Relaxed structures from a DFT study of the C vacancy at the C core of the Lomer edge dislocation in SiC (F-43m)

They can include metastable forms and reference structures, such as a clean host or a free molecule. Learned potentials proposed many of the starting structures, and made any amorphous part.

The defect in the dipole's cell (C279Si280, charge +2), relaxed in r2SCAN:
559
Lattice="15.3561 -15.482 -1.5404 15.3562 15.482 1.5401 0 0 12.3218" pbc="T T T"
Si 15.327 -13.82 0.002
C 13.921 -12.654 0.002
C 16.972 -12.727 0.001
Si 15.747 -9.402 0.001
Si 18.828 -9.448 0
Si 12.734 -9.326 -0.001
Si 9.716 -9.22 -0.007
C 20.434 -8.358 0
C 14.273 -8.272 0
C 17.313 -8.31 0
C 8.188 -8.197 -0.001
C 11.26 -8.224 -0.002
Si 6.656 -5.157 0
Si 9.733 -5.159 0
Si 12.739 -5.074 0
Si 15.737 -4.989 0
Si 18.819 -4.967 0
Si 21.98 -4.905 0
Si 25.146 -4.898 0
C 8.196 -4.175 0
C 5.186 -4.056 0
C 11.206 -4.059 0
C 14.174 -3.907 0
C 17.23 -3.857 0
C 20.35 -3.811 0
C 26.758 -3.782 0
C 23.573 -3.713 0
Si 7.05 -1.036 0
Si 9.351 -1.038 0
Si 4.19 -0.675 0
Si 12.217 -0.676 0
Si 21.749 -0.698 0
Si 1.147 -0.581 0
Si 15.289 -0.575 0
Si 18.454 -0.473 0
Si 28.781 -0.518 0
Si 25.655 -0.254 0
C 15.069 -14.906 1.54
Si 14.078 -11.567 1.543
Si 17.126 -11.635 1.541
C 18.761 -10.564 1.541
C 15.663 -10.494 1.541
C 12.67 -10.388 1.537
Si 8.192 -7.181 1.54
Si 11.269 -7.195 1.538
Si 14.287 -7.2 1.54
Si 17.324 -7.201 1.541
Si 20.437 -7.215 1.541
C 6.647 -6.175 1.54
C 9.739 -6.179 1.54
C 12.777 -6.127 1.539
C 15.791 -6.085 1.539
C 18.869 -6.083 1.541
C 21.996 -6.043 1.542
Si 8.197 -3.172 1.541
Si 5.261 -3.013 1.541
Si 11.135 -3.015 1.541
Si 14.054 -2.82 1.539
Si 17.117 -2.748 1.533
Si 20.256 -2.717 1.548
Si 26.859 -2.653 1.528
C 6.782 -2.046 1.54
C 9.615 -2.048 1.541
C 3.939 -1.756 1.541
C 12.46 -1.758 1.541
C 15.487 -1.665 1.539
C 18.609 -1.594 1.531
C 28.544 -1.605 1.538
C 25.326 -1.435 1.525
Si 6.241 1.435 1.541
Si 10.147 1.434 1.54
Si 3.056 1.597 1.541
Si 13.328 1.6 1.54
Si 16.403 1.681 1.546
Si 27.678 1.76 1.549
C 8.191 2.407 1.54
C 4.783 2.654 1.541
C 11.599 2.656 1.54
C 14.756 2.767 1.54
C 26.377 3.024 1.534
C 23.482 3.176 1.454
Si 6.625 5.939 1.541
Si 9.757 5.942 1.541
Si 12.902 6.044 1.541
Si 15.971 6.107 1.544
Si 18.978 6.188 1.548
Si 22.001 6.281 1.538
C 8.192 7.108 1.54
C 11.301 7.131 1.541
C 14.41 7.191 1.542
C 17.444 7.236 1.543
C 20.462 7.277 1.541
Si 19.004 10.415 1.541
Si 12.923 10.538 1.541
Si 16.007 10.5 1.541
C 14.524 11.629 1.541
C 17.574 11.58 1.541
Si 23.603 -2.594 1.552
C 21.841 -1.574 1.58
Si 19.354 1.878 1.595
Si 22.07 2.048 1.554
Si 24.852 2.048 1.579
C 17.76 2.89 1.557
C 20.631 3.143 1.59
Si 15.319 -13.822 3.082
C 13.914 -12.658 3.081
C 16.969 -12.728 3.081
Si 15.747 -9.402 3.081
Si 18.828 -9.448 3.081
Si 12.734 -9.328 3.08
Si 9.715 -9.232 3.071
C 20.434 -8.357 3.081
C 14.273 -8.273 3.079
C 17.313 -8.31 3.081
C 8.193 -8.201 3.078
C 11.258 -8.231 3.074
Si 6.657 -5.158 3.081
Si 9.732 -5.161 3.081
Si 12.737 -5.077 3.08
Si 15.736 -4.988 3.078
Si 18.817 -4.961 3.083
Si 21.975 -4.897 3.083
Si 25.14 -4.893 3.085
C 8.196 -4.176 3.081
C 5.187 -4.056 3.081
C 11.204 -4.06 3.081
C 14.17 -3.908 3.079
C 17.227 -3.853 3.075
C 20.345 -3.806 3.088
C 26.751 -3.776 3.073
C 23.569 -3.71 3.09
Si 7.046 -1.036 3.081
Si 9.345 -1.039 3.081
Si 4.185 -0.675 3.081
Si 12.204 -0.677 3.081
Si 1.134 -0.582 3.081
Si 15.254 -0.579 3.081
Si 18.356 -0.504 3.08
Si 28.744 -0.516 3.083
Si 21.542 -0.384 3.088
Si 25.548 -0.377 3.092
C 5.902 0.378 3.081
C 10.486 0.377 3.081
C 2.803 0.515 3.081
C 13.583 0.517 3.08
C 16.669 0.585 3.078
C 19.753 0.698 3.068
C 27.323 0.67 3.08
C 22.71 1.042 3.06
C 24.32 1.027 3.066
Si 8.191 3.574 3.081
Si 4.91 3.758 3.081
Si 11.469 3.762 3.081
Si 14.6 3.861 3.083
Si 17.628 3.961 3.1
Si 26.474 4.088 3.083
Si 20.574 4.152 3.112
Si 23.519 4.229 3.051
C 6.599 4.781 3.081
C 9.781 4.782 3.081
C 12.969 4.927 3.081
C 16.048 5.018 3.088
C 19.028 5.146 3.099
C 25.046 5.223 3.056
C 22.022 5.258 3.071
Si 8.196 8.264 3.082
Si 11.304 8.275 3.082
Si 14.407 8.3 3.082
Si 17.442 8.301 3.084
Si 20.464 8.302 3.082
C 9.753 9.442 3.083
C 12.865 9.416 3.081
C 15.943 9.411 3.082
C 18.959 9.368 3.082
Si 14.652 12.726 3.082
Si 17.702 12.663 3.081
C 16.277 13.815 3.08
C 15.068 -14.907 4.621
Si 14.076 -11.569 4.621
Si 17.125 -11.635 4.621
C 18.76 -10.564 4.621
C 15.662 -10.495 4.621
C 12.673 -10.386 4.621
Si 8.194 -7.185 4.621
Si 11.265 -7.203 4.621
Si 14.286 -7.201 4.62
Si 17.323 -7.199 4.621
Si 20.435 -7.212 4.621
Si 23.549 -7.215 4.622
C 6.65 -6.177 4.621
C 9.739 -6.181 4.621
C 12.773 -6.131 4.62
C 15.789 -6.084 4.619
C 18.867 -6.081 4.622
C 21.993 -6.04 4.622
Si 8.194 -3.172 4.621
Si 5.258 -3.013 4.621
Si 11.13 -3.016 4.621
Si 14.043 -2.822 4.621
Si 17.095 -2.757 4.62
Si 20.247 -2.676 4.625
Si 26.843 -2.668 4.621
Si 23.553 -2.548 4.624
C 6.779 -2.046 4.621
C 9.611 -2.048 4.621
C 3.936 -1.756 4.621
C 12.452 -1.758 4.621
C 15.468 -1.669 4.62
C 18.562 -1.606 4.618
C 28.532 -1.609 4.621
C 21.761 -1.489 4.62
C 25.32 -1.485 4.622
Si 6.239 1.435 4.621
Si 10.145 1.435 4.621
Si 3.053 1.597 4.621
Si 13.328 1.6 4.621
Si 16.412 1.671 4.622
Si 19.425 1.774 4.627
Si 27.655 1.752 4.624
Si 22.232 2.078 4.62
Si 24.827 2.078 4.625
C 8.192 2.408 4.621
C 4.782 2.654 4.621
C 11.6 2.656 4.621
C 14.763 2.763 4.621
C 17.807 2.845 4.621
C 26.379 3.032 4.618
C 20.692 3.059 4.624
C 23.532 3.298 4.61
Si 6.625 5.939 4.621
Si 9.757 5.942 4.622
Si 12.904 6.044 4.622
Si 15.974 6.106 4.626
Si 18.982 6.191 4.631
Si 22.012 6.274 4.619
C 8.192 7.108 4.622
C 11.302 7.131 4.622
C 14.412 7.192 4.623
C 17.446 7.238 4.627
C 20.47 7.274 4.62
Si 19.005 10.416 4.622
Si 12.918 10.542 4.618
Si 16.005 10.503 4.621
C 14.521 11.63 4.621
C 17.574 11.58 4.621
Si 15.319 -13.822 6.16
C 13.914 -12.658 6.161
C 16.969 -12.728 6.161
Si 15.747 -9.402 6.161
Si 18.828 -9.447 6.161
Si 12.734 -9.328 6.162
Si 9.715 -9.231 6.171
C 20.433 -8.357 6.161
C 14.273 -8.272 6.162
C 17.312 -8.309 6.161
C 8.192 -8.201 6.163
C 11.258 -8.23 6.168
Si 6.656 -5.158 6.161
Si 9.731 -5.162 6.161
Si 12.734 -5.078 6.161
Si 15.731 -4.991 6.161
Si 18.816 -4.956 6.161
Si 21.966 -4.887 6.161
Si 25.13 -4.885 6.161
C 8.194 -4.176 6.161
C 5.186 -4.056 6.161
C 11.201 -4.06 6.161
C 14.166 -3.91 6.161
C 17.217 -3.859 6.161
C 20.337 -3.797 6.161
C 26.751 -3.788 6.161
C 23.545 -3.696 6.161
Si 7.044 -1.037 6.161
Si 9.344 -1.039 6.161
Si 4.184 -0.676 6.161
Si 12.201 -0.676 6.161
Si 1.133 -0.582 6.161
Si 15.249 -0.58 6.161
Si 18.347 -0.511 6.161
Si 28.741 -0.517 6.161
Si 21.533 -0.372 6.161
Si 25.544 -0.374 6.161
C 5.901 0.378 6.161
C 10.484 0.377 6.161
C 2.802 0.515 6.161
C 13.581 0.517 6.161
C 16.665 0.581 6.161
C 19.755 0.679 6.161
C 27.324 0.667 6.161
C 24.346 1.049 6.161
C 22.717 1.055 6.161
Si 8.191 3.574 6.161
Si 4.91 3.758 6.161
Si 11.471 3.762 6.161
Si 14.606 3.858 6.161
Si 17.649 3.935 6.161
Si 20.599 4.112 6.161
Si 26.477 4.091 6.161
Si 23.534 4.272 6.161
C 6.599 4.781 6.161
C 9.782 4.782 6.161
C 12.973 4.926 6.161
C 16.062 5.006 6.161
C 19.048 5.122 6.161
C 25.064 5.247 6.161
C 22.016 5.263 6.161
Si 11.302 8.277 6.162
Si 14.404 8.304 6.16
Si 17.44 8.306 6.161
Si 20.469 8.299 6.161
C 9.75 9.444 6.163
C 12.862 9.419 6.159
C 15.941 9.415 6.161
C 18.962 9.367 6.161
Si 14.644 12.728 6.162
Si 17.699 12.664 6.161
C 16.272 13.815 6.161
C 15.069 -14.906 7.702
Si 14.078 -11.567 7.698
Si 17.126 -11.634 7.7
C 18.76 -10.564 7.701
C 15.663 -10.494 7.701
C 12.67 -10.388 7.705
Si 8.191 -7.181 7.702
Si 11.269 -7.195 7.704
Si 14.287 -7.199 7.703
Si 17.323 -7.199 7.701
Si 20.435 -7.212 7.701
Si 23.549 -7.215 7.7
C 6.646 -6.175 7.701
C 9.738 -6.179 7.702
C 12.776 -6.126 7.703
C 15.79 -6.083 7.703
C 18.867 -6.081 7.7
C 21.993 -6.04 7.7
Si 8.194 -3.172 7.701
Si 5.258 -3.013 7.701
Si 11.13 -3.016 7.701
Si 14.043 -2.822 7.701
Si 17.096 -2.756 7.702
Si 20.247 -2.676 7.697
Si 26.843 -2.668 7.701
Si 23.554 -2.548 7.698
C 6.779 -2.046 7.702
C 9.611 -2.048 7.701
C 3.936 -1.756 7.701
C 12.452 -1.758 7.701
C 15.469 -1.669 7.702
C 18.562 -1.606 7.704
C 28.532 -1.609 7.702
C 21.761 -1.489 7.702
C 25.32 -1.485 7.7
Si 6.239 1.435 7.701
Si 10.145 1.435 7.701
Si 3.053 1.597 7.701
Si 13.328 1.6 7.701
Si 16.412 1.671 7.7
Si 19.425 1.775 7.695
Si 27.655 1.752 7.698
Si 22.232 2.078 7.702
Si 24.827 2.078 7.697
C 8.191 2.408 7.701
C 4.782 2.654 7.701
C 11.6 2.656 7.701
C 14.763 2.763 7.702
C 17.807 2.845 7.701
C 26.379 3.033 7.704
C 20.692 3.059 7.698
C 23.532 3.298 7.712
Si 6.625 5.94 7.701
Si 9.757 5.942 7.701
Si 12.903 6.045 7.7
Si 15.974 6.107 7.696
Si 18.981 6.191 7.691
Si 22.012 6.274 7.703
C 8.191 7.108 7.701
C 11.302 7.131 7.701
C 14.411 7.193 7.699
C 17.446 7.238 7.695
C 20.47 7.274 7.702
Si 19.004 10.416 7.701
Si 12.916 10.539 7.701
Si 16.003 10.503 7.701
C 14.518 11.63 7.702
C 17.572 11.58 7.701
Si 15.327 -13.82 9.24
C 13.921 -12.654 9.24
C 16.972 -12.727 9.241
Si 15.747 -9.402 9.241
Si 18.828 -9.448 9.241
Si 12.734 -9.326 9.243
Si 9.716 -9.22 9.248
C 20.434 -8.357 9.241
C 14.273 -8.272 9.243
C 17.312 -8.31 9.241
C 8.187 -8.197 9.243
C 11.26 -8.224 9.244
Si 6.655 -5.157 9.242
Si 9.732 -5.159 9.242
Si 12.738 -5.074 9.242
Si 15.736 -4.987 9.245
Si 18.817 -4.961 9.239
Si 21.975 -4.897 9.239
Si 25.14 -4.893 9.237
C 8.194 -4.176 9.242
C 5.185 -4.056 9.242
C 11.204 -4.059 9.242
C 14.171 -3.907 9.243
C 17.227 -3.853 9.247
C 20.345 -3.806 9.234
C 26.751 -3.777 9.249
C 23.569 -3.71 9.232
Si 7.046 -1.037 9.242
Si 9.345 -1.039 9.241
Si 4.185 -0.675 9.241
Si 12.204 -0.677 9.241
Si 1.134 -0.582 9.241
Si 15.254 -0.579 9.241
Si 18.356 -0.504 9.241
Si 28.744 -0.516 9.239
Si 21.542 -0.384 9.234
Si 25.549 -0.377 9.23
C 5.902 0.378 9.242
C 10.486 0.377 9.242
C 2.803 0.515 9.242
C 13.583 0.517 9.242
C 16.669 0.585 9.244
C 27.324 0.67 9.242
Si 8.191 3.574 9.242
Si 4.91 3.758 9.241
Si 11.469 3.762 9.241
Si 14.6 3.861 9.239
Si 17.628 3.962 9.222
Si 26.474 4.088 9.239
Si 20.574 4.152 9.21
C 6.599 4.781 9.241
C 9.781 4.782 9.242
C 12.969 4.927 9.241
C 16.048 5.018 9.234
C 19.028 5.146 9.223
Si 11.302 8.277 9.24
Si 14.405 8.302 9.241
Si 17.441 8.302 9.239
Si 20.463 8.302 9.24
C 9.75 9.444 9.239
C 12.863 9.418 9.243
C 15.942 9.412 9.241
C 18.958 9.368 9.241
Si 14.644 12.727 9.241
Si 17.698 12.664 9.241
C 16.272 13.814 9.242
C 19.754 0.698 9.254
C 22.71 1.042 9.262
C 24.32 1.027 9.256
Si 23.519 4.229 9.271
C 25.046 5.223 9.266
C 22.022 5.258 9.251
C 21.841 -1.574 10.742
Si 19.353 1.878 10.727
Si 24.852 2.048 10.743
C 20.631 3.143 10.731
C 15.087 -14.904 10.782
Si 14.077 -11.566 10.782
Si 17.126 -11.634 10.782
C 18.76 -10.564 10.782
C 15.662 -10.494 10.782
C 12.667 -10.388 10.782
Si 8.19 -7.178 10.782
Si 11.27 -7.192 10.782
Si 14.287 -7.2 10.782
Si 17.324 -7.201 10.781
Si 20.437 -7.215 10.781
C 6.645 -6.175 10.782
C 9.738 -6.177 10.782
C 12.778 -6.125 10.782
C 15.791 -6.084 10.783
C 18.869 -6.083 10.781
C 21.996 -6.044 10.78
Si 8.197 -3.171 10.782
Si 5.26 -3.013 10.782
Si 11.135 -3.015 10.782
Si 14.054 -2.819 10.783
Si 17.117 -2.748 10.789
Si 20.256 -2.717 10.774
Si 26.859 -2.653 10.794
Si 23.603 -2.594 10.77
C 6.782 -2.046 10.782
C 9.615 -2.048 10.782
C 3.938 -1.756 10.782
C 12.46 -1.758 10.782
C 15.487 -1.665 10.784
C 18.61 -1.593 10.791
C 28.544 -1.605 10.783
C 25.326 -1.436 10.797
Si 6.241 1.435 10.782
Si 10.147 1.434 10.782
Si 3.056 1.597 10.781
Si 13.328 1.6 10.782
Si 16.403 1.681 10.776
Si 27.678 1.76 10.773
Si 22.07 2.048 10.768
C 8.191 2.407 10.782
C 4.783 2.654 10.782
C 11.599 2.656 10.782
C 14.756 2.767 10.782
C 17.76 2.89 10.765
C 26.377 3.024 10.788
Si 6.625 5.939 10.781
Si 9.756 5.942 10.781
Si 12.901 6.045 10.781
Si 15.971 6.107 10.778
Si 18.978 6.188 10.775
Si 22.001 6.281 10.784
C 8.191 7.108 10.781
C 11.301 7.131 10.781
C 14.41 7.192 10.781
C 17.444 7.236 10.779
C 20.462 7.277 10.781
Si 19.003 10.415 10.781
Si 12.919 10.541 10.785
Si 16.005 10.501 10.781
C 14.521 11.629 10.782
C 17.573 11.58 10.782
C 23.482 3.176 10.868
C 5.906 0.378 12.322
C 10.494 0.377 12.322
C 2.809 0.516 12.322
C 13.602 0.518 12.322
C 16.72 0.599 12.322
C 27.392 0.685 12.322
C 19.787 0.927 12.322
C 21.498 1.052 12.322
Si 8.191 3.574 12.322
Si 4.91 3.758 12.322
Si 11.468 3.762 12.322
Si 14.596 3.862 12.322
Si 17.622 3.963 12.322
Si 20.569 4.144 12.322
Si 26.47 4.093 12.322
Si 23.513 4.257 12.322
C 6.599 4.781 12.322
C 9.781 4.782 12.322
C 12.967 4.928 12.322
C 16.044 5.019 12.322
C 19.025 5.141 12.322
C 25.046 5.234 12.322
C 22.009 5.265 12.322
Si 8.196 8.264 12.321
Si 11.304 8.275 12.321
Si 14.406 8.3 12.322
Si 17.441 8.3 12.322
Si 20.461 8.302 12.322
C 9.753 9.442 12.32
C 12.865 9.416 12.323
C 15.943 9.411 12.322
C 18.957 9.368 12.322
Si 14.652 12.725 12.321
Si 17.702 12.663 12.322
C 16.277 13.815 12.322
